Relaxed crystal structures

Sr24HfSn3O32 (Pm-3m), relaxed in r2SCANh:
{"group": "Pm-3m", "cell": {"a": 10.114}, "sites": [["Sr", "12i", 0, 0.2501, 0.2501], ["Sr", "12j", 0.5, 0.25, 0.25], ["Hf", "1a", 0, 0, 0], ["Sn", "3c", 0, 0.5, 0.5], ["O", "6e", 0.2099, 0, 0], ["O", "6f", 0.2101, 0.5, 0.5], ["O", "8g", 0.2499, 0.2499, 0.2499], ["O", "12h", 0.2901, 0.5, 0]]}

Sr23MgSn4O32 (Cmmm), relaxed in r2SCANh:
{"group": "Cmmm", "cell": {"a": 14.148, "b": 14.315, "c": 10.056}, "sites": [["Sr", "2a", 0, 0, 0], ["Sr", "2b", 0.5, 0, 0], ["Sr", "2c", 0.5, 0, 0.5], ["Sr", "4e", 0.25, 0.25, 0], ["Sr", "4f", 0.25, 0.25, 0.5], ["Sr", "16r", 0.1221, 0.1247, 0.2552], ["Sr", "16r", 0.1262, 0.3755, 0.2494], ["Mg", "2d", 0, 0, 0.5], ["Sn", "4h", 0.2442, 0, 0.5], ["Sn", "4i", 0, 0.25, 0], ["O", "4k", 0, 0, 0.2687], ["O", "4l", 0, 0.5, 0.2508], ["O", "8m", 0.25, 0.25, 0.2525], ["O", "8n", 0, 0.2515, 0.2104], ["O", "8o", 0.2478, 0, 0.29], ["O", "8p", 0.1044, 0.1438, 0], ["O", "8p", 0.1058, 0.3553, 0], ["O", "8q", 0.1333, 0.1004, 0.5], ["O", "8q", 0.1491, 0.3952, 0.5]]}

Sr24Sn3CO32 (Pm-3m), relaxed in r2SCANh:
{"group": "Pm-3m", "cell": {"a": 10.049}, "sites": [["Sr", "12i", 0, 0.2449, 0.2449], ["Sr", "12j", 0.5, 0.2494, 0.2494], ["Sn", "3c", 0, 0.5, 0.5], ["C", "1a", 0, 0, 0], ["O", "6e", 0.1805, 0, 0], ["O", "6f", 0.2098, 0.5, 0.5], ["O", "8g", 0.2493, 0.2493, 0.2493], ["O", "12h", 0.2874, 0.5, 0]]}

Sr24ZrSn3O32 (Pm-3m), relaxed in r2SCANh:
{"group": "Pm-3m", "cell": {"a": 10.115}, "sites": [["Sr", "12i", 0, 0.2503, 0.2503], ["Sr", "12j", 0.5, 0.25, 0.25], ["Zr", "1a", 0, 0, 0], ["Sn", "3c", 0, 0.5, 0.5], ["O", "6e", 0.2112, 0, 0], ["O", "6f", 0.2102, 0.5, 0.5], ["O", "8g", 0.2499, 0.2499, 0.2499], ["O", "12h", 0.2902, 0.5, 0]]}

Sr24Sn3GeO32 (Pm-3m), relaxed in r2SCANh:
{"group": "Pm-3m", "cell": {"a": 10.084}, "sites": [["Sr", "12i", 0, 0.2477, 0.2477], ["Sr", "12j", 0.5, 0.2498, 0.2498], ["Sn", "3c", 0, 0.5, 0.5], ["Ge", "1a", 0, 0, 0], ["O", "6e", 0.1966, 0, 0], ["O", "6f", 0.2099, 0.5, 0.5], ["O", "8g", 0.2497, 0.2497, 0.2497], ["O", "12h", 0.2888, 0.5, 0]]}

Sr24Sn3SiO32 (Pm-3m), relaxed in r2SCANh:
{"group": "Pm-3m", "cell": {"a": 10.064}, "sites": [["Sr", "12i", 0, 0.2461, 0.2461], ["Sr", "12j", 0.5, 0.2496, 0.2496], ["Sn", "3c", 0, 0.5, 0.5], ["Si", "1a", 0, 0, 0], ["O", "6e", 0.1872, 0, 0], ["O", "6f", 0.2099, 0.5, 0.5], ["O", "8g", 0.2494, 0.2494, 0.2494], ["O", "12h", 0.288, 0.5, 0]]}
